Relaxed surfaces of LaAu2Al2 (P4/nmm)

Miller indices refer to the conventional cell with roughly a = 4.5 Å, c = 10.5 Å. A slab's termination, or an adsorbate's site, needn't be the most stable one. Unless it was free, the lattice is the bulk crystal's, which may come from another functional.

A (112) slab (16 Al, 16 Au and 8 La atoms), relaxed in RPBE:
40
Lattice="6.3967 0 0 0 12.3586 0 0 0 25.1785" pbc="T T F"
Al 0 11.127 7.904
Au 0 4.785 8.201
Au 1.634 9.244 8.45
Au 4.763 9.244 8.45
Al 1.765 2.9 8.575
Al 4.632 2.9 8.575
La 3.198 6.103 8.59
La 3.198 12.189 8.578
Au 0 1.009 9.04
Al 0 7.224 8.96
Al 3.198 9.398 10.539
Au 3.198 3.256 10.763
Au 1.564 7.427 11.121
Au 4.832 7.427 11.121
Al 1.546 1.251 11.188
Al 4.85 1.251 11.188
La 0 10.512 11.246
La 0 4.392 11.276
Au 3.198 11.624 11.853
Al 3.198 5.497 11.951
Al 0 7.632 13.228
Au 0 1.505 13.325
La 3.198 2.617 13.932
La 3.198 8.737 13.903
Al 1.652 11.879 13.99
Al 4.745 11.879 13.99
Au 1.634 5.702 14.058
Au 4.763 5.702 14.058
Au 0 9.873 14.416
Al 0 3.732 14.64
Au 3.198 12.12 16.139
Al 3.198 5.906 16.218
La 0 0.94 16.601
La 0 7.026 16.588
Al 1.434 10.229 16.604
Al 4.963 10.229 16.604
Au 1.565 3.885 16.728
Au 4.832 3.885 16.728
Au 3.198 8.344 16.978
Al 3.198 2.002 17.275

A (112) slab with O added as an adsorbate (16 Al, 16 Au, 8 La and 1 O atoms), relaxed in RPBE with the first 20 atoms held:
41
Lattice="6.3967 0 0 0 12.3586 0 0 0 25.1785" pbc="T T F"
Al 0 11.127 6.654
Au 0 4.785 6.951
Au 1.634 9.244 7.2
Au 4.763 9.244 7.2
Al 1.765 2.9 7.325
Al 4.632 2.9 7.325
La 3.198 6.103 7.34
La 3.198 12.189 7.328
Al 0 7.224 7.71
Au 0 1.009 7.79
Al 3.198 9.398 9.289
Au 3.198 3.256 9.513
Al 1.546 1.251 9.938
Al 4.85 1.251 9.938
Au 1.564 7.427 9.871
Au 4.832 7.427 9.871
La 0 4.392 10.026
La 0 10.512 9.996
Au 3.198 11.624 10.603
Al 3.198 5.497 10.701
Al 0 7.617 11.961
Au 0 1.579 12.059
La 3.198 2.647 12.689
La 3.198 8.776 12.676
Al 1.604 11.924 12.706
Al 4.792 11.924 12.706
Au 1.657 5.727 12.808
Au 4.739 5.727 12.808
Au 0 9.844 13.216
Al 0 3.783 13.401
Au 3.198 12.239 14.806
Al 3.198 5.97 14.978
La 0 7.022 15.292
La 0 0.976 15.447
Al 1.462 10.356 15.364
Al 4.934 10.356 15.364
Au 1.573 3.948 15.492
Au 4.824 3.948 15.492
Au 3.198 8.44 15.759
Al 3.198 2.064 16.063
O 0 11.061 16.253
